Relaxed structures from a DFT study of these cases:
- Sb in place of one Ir atom in the top plane of the Ir(100) surface
- Sb in place of one Ir atom 1.8 Å below the Ir(100) surface
- Sb in place of one Ir atom 3.8 Å below the Ir(100) surface

They can include metastable forms, forms that only their symmetry keeps from distorting, and reference structures, such as a clean host or a free molecule. Many lattices were held, and may come from another functional. Learned potentials proposed many of the starting structures, and made any amorphous part.

A slab (47 Ir and 1 Sb atoms), relaxed in rev-vdW-DF2 with the first 16 atoms held:
48
Lattice="7.7231 0 0 0 7.7231 0 0 0 23.2" pbc="T T F"
Ir 1.931 0 5.5
Ir 5.792 0 5.5
Ir 0 1.931 5.5
Ir 3.862 1.931 5.5
Ir 1.931 3.862 5.5
Ir 5.792 3.862 5.5
Ir 0 5.792 5.5
Ir 3.862 5.792 5.5
Ir 0 0 7.431
Ir 3.862 0 7.431
Ir 1.931 1.931 7.431
Ir 5.792 1.931 7.431
Ir 0 3.862 7.431
Ir 3.862 3.862 7.431
Ir 1.931 5.792 7.431
Ir 5.792 5.792 7.431
Ir 5.792 3.866 9.348
Ir 3.865 5.793 9.348
Ir 7.719 5.793 9.348
Ir 5.792 7.719 9.348
Ir 3.867 1.931 9.357
Ir 7.717 1.931 9.357
Ir 1.931 3.868 9.357
Ir 1.931 7.717 9.357
Ir 0.003 0.003 11.289
Ir 3.859 0.003 11.289
Ir 1.931 1.931 11.31
Ir 5.792 1.931 11.285
Ir 0.003 3.859 11.289
Ir 3.858 3.859 11.289
Ir 1.93 5.793 11.285
Ir 5.792 5.793 11.289
Ir 1.93 0.001 13.232
Ir 5.792 0.006 13.21
Ir 0 1.931 13.231
Ir 3.861 1.931 13.232
Ir 1.93 3.862 13.232
Ir 5.792 3.856 13.21
Ir 0.006 5.793 13.21
Ir 3.855 5.792 13.21
Ir 5.792 1.931 15.059
Ir 3.889 3.89 15.068
Ir 7.695 3.889 15.068
Ir 1.93 5.793 15.059
Ir 5.792 5.792 15.056
Ir 3.889 7.695 15.068
Ir 7.695 7.696 15.068
Sb 1.934 1.931 15.628

A slab (47 Ir and 1 Sb atoms), relaxed in rev-vdW-DF2 with the first 16 atoms held:
48
Lattice="7.7231 0 0 0 7.7231 0 0 0 23.2" pbc="T T F"
Ir 1.931 0 5.5
Ir 5.792 0 5.5
Ir 0 1.931 5.5
Ir 3.862 1.931 5.5
Ir 1.931 3.862 5.5
Ir 5.792 3.862 5.5
Ir 0 5.792 5.5
Ir 3.862 5.792 5.5
Ir 0 0 7.431
Ir 3.862 0 7.431
Ir 1.931 1.931 7.431
Ir 5.792 1.931 7.431
Ir 0 3.862 7.431
Ir 3.862 3.862 7.431
Ir 1.931 5.792 7.431
Ir 5.792 5.792 7.431
Ir 1.931 0 9.34
Ir 5.792 3.861 9.34
Ir 5.792 0 9.357
Ir 3.863 1.93 9.352
Ir 7.722 1.93 9.352
Ir 1.931 3.861 9.363
Ir 3.863 5.793 9.352
Ir 7.722 5.793 9.352
Ir 3.866 0 11.293
Ir 7.718 0 11.293
Ir 1.931 1.908 11.281
Ir 5.792 1.926 11.294
Ir 3.884 3.861 11.281
Ir 7.701 3.861 11.281
Ir 1.931 5.814 11.281
Ir 5.792 5.797 11.293
Ir 3.897 1.895 13.244
Ir 7.687 1.894 13.244
Ir 3.897 5.827 13.244
Ir 7.687 5.827 13.244
Ir 1.931 -0.001 13.252
Sb 1.931 3.861 13.292
Ir 5.792 3.861 13.252
Ir 5.792 7.722 13.257
Ir 1.93 1.893 15.128
Ir 5.792 1.926 15.1
Ir 3.898 3.861 15.127
Ir 7.686 3.861 15.128
Ir 1.931 5.828 15.128
Ir 5.792 5.795 15.1
Ir 3.865 7.722 15.1
Ir 7.72 7.722 15.1

A slab (47 Ir and 1 Sb atoms), relaxed in rev-vdW-DF2 with the first 16 atoms held:
48
Lattice="7.7231 0 0 0 7.7231 0 0 0 23.2" pbc="T T F"
Ir 1.931 0 5.5
Ir 5.792 0 5.5
Ir 0 1.931 5.5
Ir 3.862 1.931 5.5
Ir 1.931 3.862 5.5
Ir 5.792 3.862 5.5
Ir 0 5.792 5.5
Ir 3.862 5.792 5.5
Ir 0 0 7.431
Ir 3.862 0 7.431
Ir 1.931 1.931 7.431
Ir 5.792 1.931 7.431
Ir 0 3.862 7.431
Ir 3.862 3.862 7.431
Ir 1.931 5.792 7.431
Ir 5.792 5.792 7.431
Ir 3.86 1.93 9.349
Ir 0 5.791 9.349
Ir 3.859 5.79 9.347
Ir 5.79 7.721 9.346
Ir 0.001 1.933 9.352
Ir 1.932 3.863 9.369
Ir 5.79 3.863 9.357
Ir 1.932 7.721 9.357
Ir 3.864 0.001 11.266
Ir 7.719 0.007 11.266
Ir 1.924 1.949 11.296
Ir 5.799 1.927 11.265
Ir 0.017 3.856 11.296
Ir 3.846 3.859 11.297
Ir 1.928 5.777 11.297
Ir 5.793 5.796 11.266
Ir 5.793 0.002 13.234
Ir 3.857 1.931 13.171
Ir 0.019 1.95 13.201
Ir 5.79 3.852 13.231
Ir 0 5.788 13.171
Ir 3.852 5.783 13.191
Ir 1.92 7.722 13.231
Ir 3.745 3.851 14.942
Ir 1.92 5.677 14.942
Ir 1.968 1.994 14.996
Ir 0.063 3.9 14.996
Ir 5.773 5.787 15.036
Ir 3.856 7.704 15.036
Ir 5.767 1.939 15.068
Ir 0.008 7.698 15.068
Sb 0.016 1.947 16.905

A slab (47 Ir and 1 Sb atoms), relaxed in rev-vdW-DF2 with the first 16 atoms held:
48
Lattice="7.7231 0 0 0 7.7231 0 0 0 23.2" pbc="T T F"
Ir 1.931 0 5.5
Ir 5.792 0 5.5
Ir 0 1.931 5.5
Ir 3.862 1.931 5.5
Ir 1.931 3.862 5.5
Ir 5.792 3.862 5.5
Ir 0 5.792 5.5
Ir 3.862 5.792 5.5
Ir 0 0 7.431
Ir 3.862 0 7.431
Ir 1.931 1.931 7.431
Ir 5.792 1.931 7.431
Ir 0 3.862 7.431
Ir 3.862 3.862 7.431
Ir 1.931 5.792 7.431
Ir 5.792 5.792 7.431
Ir 3.861 1.904 9.342
Ir 1.904 3.862 9.342
Ir 5.819 3.862 9.342
Ir 3.862 5.819 9.342
Ir 1.932 0 9.36
Ir 5.791 0 9.36
Ir 0 1.932 9.36
Ir 0 5.791 9.36
Ir 0 0 11.315
Ir 3.861 0 11.318
Ir 1.892 1.892 11.319
Ir 5.831 1.892 11.319
Ir 0 3.862 11.318
Sb 3.861 3.862 11.304
Ir 1.892 5.831 11.319
Ir 5.831 5.831 11.319
Ir 1.932 0 13.282
Ir 5.79 0 13.282
Ir 0 1.932 13.282
Ir 3.861 1.919 13.309
Ir 1.919 3.862 13.31
Ir 5.803 3.862 13.309
Ir 0 5.791 13.282
Ir 3.861 5.804 13.309
Ir 0 0 15.106
Ir 3.861 0 15.124
Ir 1.922 1.922 15.128
Ir 5.801 1.922 15.128
Ir 0 3.862 15.124
Ir 3.861 3.861 15.116
Ir 1.922 5.801 15.128
Ir 5.801 5.801 15.128
